Relaxed crystal structures

K3Nb3O6(BO3)2 (P31m), relaxed in PBE:
{"group": "P31m", "cell": {"a": 8.861, "c": 4.023}, "sites": [["K", "3c", 0.5973, 0, 0.5], ["Nb", "3c", 0.2463, 0, 0.0213], ["B", "2b", "1/3", "2/3", -0.0228], ["O", "3c", 0.8216, 0, -0.0158], ["O", "3c", 0.2611, 0, 0.4766], ["O", "6d", 0.5028, 0.1881, -0.0234]]}

CsNbB2O6 (Pmn21), relaxed in PBE:
{"group": "Pmn2_1", "cell": {"a": 7.627, "b": 4.082, "c": 9.868}, "sites": [["Cs", "2a", 0, 0.4778, 0.6], ["Nb", "2a", 0, 0.101, -0.0116], ["B", "4b", 0.163, -0.007, 0.2771], ["O", "2a", 0, 0.5398, -0.0125], ["O", "2a", 0, -0.0237, 0.3436], ["O", "4b", 0.1764, 0.0436, 0.1412], ["O", "4b", 0.3094, -0.0462, 0.3549]]}

CsTaB2O6 (Pmn21), relaxed in PBE:
{"group": "Pmn2_1", "cell": {"a": 7.654, "b": 3.969, "c": 9.92}, "sites": [["Cs", "2a", 0, 0.4871, 0.6], ["Ta", "2a", 0, 0.0571, -0.0139], ["B", "4b", 0.1626, -0.004, 0.275], ["O", "2a", 0, 0.5279, -0.0161], ["O", "2a", 0, -0.0139, 0.3413], ["O", "4b", 0.1759, 0.0255, 0.1386], ["O", "4b", 0.3087, -0.0267, 0.353]]}

Rb3Ta3O6(BO3)2 (P-62m), relaxed in PBE:
{"group": "P-62m", "cell": {"a": 8.938, "c": 3.968}, "sites": [["Rb", "3f", 0.4045, 0, 0], ["Ta", "3g", 0.7549, 0, 0.5], ["B", "2d", "1/3", "2/3", 0.5], ["O", "3f", 0.7388, 0, 0], ["O", "3g", 0.1745, 0, 0.5], ["O", "6k", 0.1926, 0.6917, 0.5]]}

Na3La2(BO3)3 (Amm2), relaxed in PBE:
{"group": "Amm2", "cell": {"a": 5.187, "b": 11.395, "c": 7.372}, "sites": [["La", "4e", 0.5, 0.2128, 0], ["Na", "2a", 0, 0, 0.8713], ["Na", "2b", 0.5, 0, 0.6236], ["Na", "2a", 0, 0, 0.2836], ["B", "4d", 0, 0.2839, 0.1759], ["B", "2b", 0.5, 0, 0.2281], ["O", "4d", 0, 0.174, 0.0942], ["O", "8f", 0.2332, 0.3399, 0.2109], ["O", "2b", 0.5, 0, 0.0381], ["O", "4e", 0.5, 0.105, 0.3197]]}

BaZr(BO3)2 (R-3c), relaxed in PBE:
{"group": "R-3c", "cell": {"a": 5.189, "c": 34.72}, "sites": [["Ba", "6a", 0, 0, 0.25], ["Zr", "6b", 0, 0, 0], ["B", "12c", 0, 0, 0.1315], ["O", "36f", 0.0348, 0.4537, 0.2973]]}

KTiO(BO3) (P3), relaxed in PBE:
{"group": "P3", "cell": {"a": 5.283, "c": 3.976}, "sites": [["K", "1c", "2/3", "1/3", 0.5], ["Ti", "1a", 0, 0, 0.036], ["B", "1b", "1/3", "2/3", -0.0132], ["O", "1a", 0, 0, 0.4754], ["O", "3d", 0.3115, 0.395, -0.0144]]}

RbTaB2O6 (Cm), relaxed in PBE:
{"group": "Cm", "cell": {"a": 9.936, "b": 7.587, "c": 3.93, "beta": 93.89}, "sites": [["Rb", "2a", 0, 0, 0], ["Ta", "2a", 0.3905, 0, 0.4949], ["B", "4b", 0.1781, 0.3359, 0.4722], ["O", "2a", 0.3908, 0, 0.9735], ["O", "2a", 0.7443, 0, 0.4703], ["O", "4b", 0.0427, 0.3199, 0.4968], ["O", "4b", 0.2565, 0.1902, 0.4452]]}

RbSbB2O6 (Cc), relaxed in PBE:
{"group": "Cc", "cell": {"a": 12.114, "b": 7.262, "c": 7.597, "beta": 126.51}, "sites": [["Rb", "4a", 0, 0.0229, 0], ["Sb", "4a", 0.0911, 0.4867, 0.8333], ["B", "4a", 0.2913, 0.1318, 1.0076], ["B", "4a", 0.3256, 0.2077, 0.5923], ["O", "4a", 0.0929, 0.4207, 0.0885], ["O", "4a", 0.1892, 0.2528, 0.8682], ["O", "4a", 0.2463, 0.0522, 0.4825], ["O", "4a", 0.2702, 0.3808, 0.5402], ["O", "4a", 0.4254, 0.1828, 0.1491], ["O", "4a", 0.4644, 0.2018, 0.7581]]}

TlTaB2O6 (Pmn21), relaxed in PBE:
{"group": "Pmn2_1", "cell": {"a": 7.616, "b": 3.949, "c": 9.702}, "sites": [["Tl", "2a", 0, 0.572, 0.59], ["Ta", "2a", 0, 0.1284, -0.0274], ["B", "4b", 0.1639, -0.022, 0.2614], ["O", "2a", 0, 0.599, -0.0271], ["O", "2a", 0, -0.0658, 0.3262], ["O", "4b", 0.1781, 0.0888, 0.1289], ["O", "4b", 0.3091, -0.0983, 0.3369]]}

KSiBO4 (P63), relaxed in PBE:
{"group": "P6_3", "cell": {"a": 4.869, "c": 8.206}, "sites": [["K", "2a", 0, 0, 0.25], ["Si", "2b", "1/3", "2/3", 0.0473], ["B", "2b", "1/3", "2/3", 0.4276], ["O", "2b", "1/3", "2/3", 0.2457], ["O", "6c", 0.4145, 0.396, -0.0152]]}
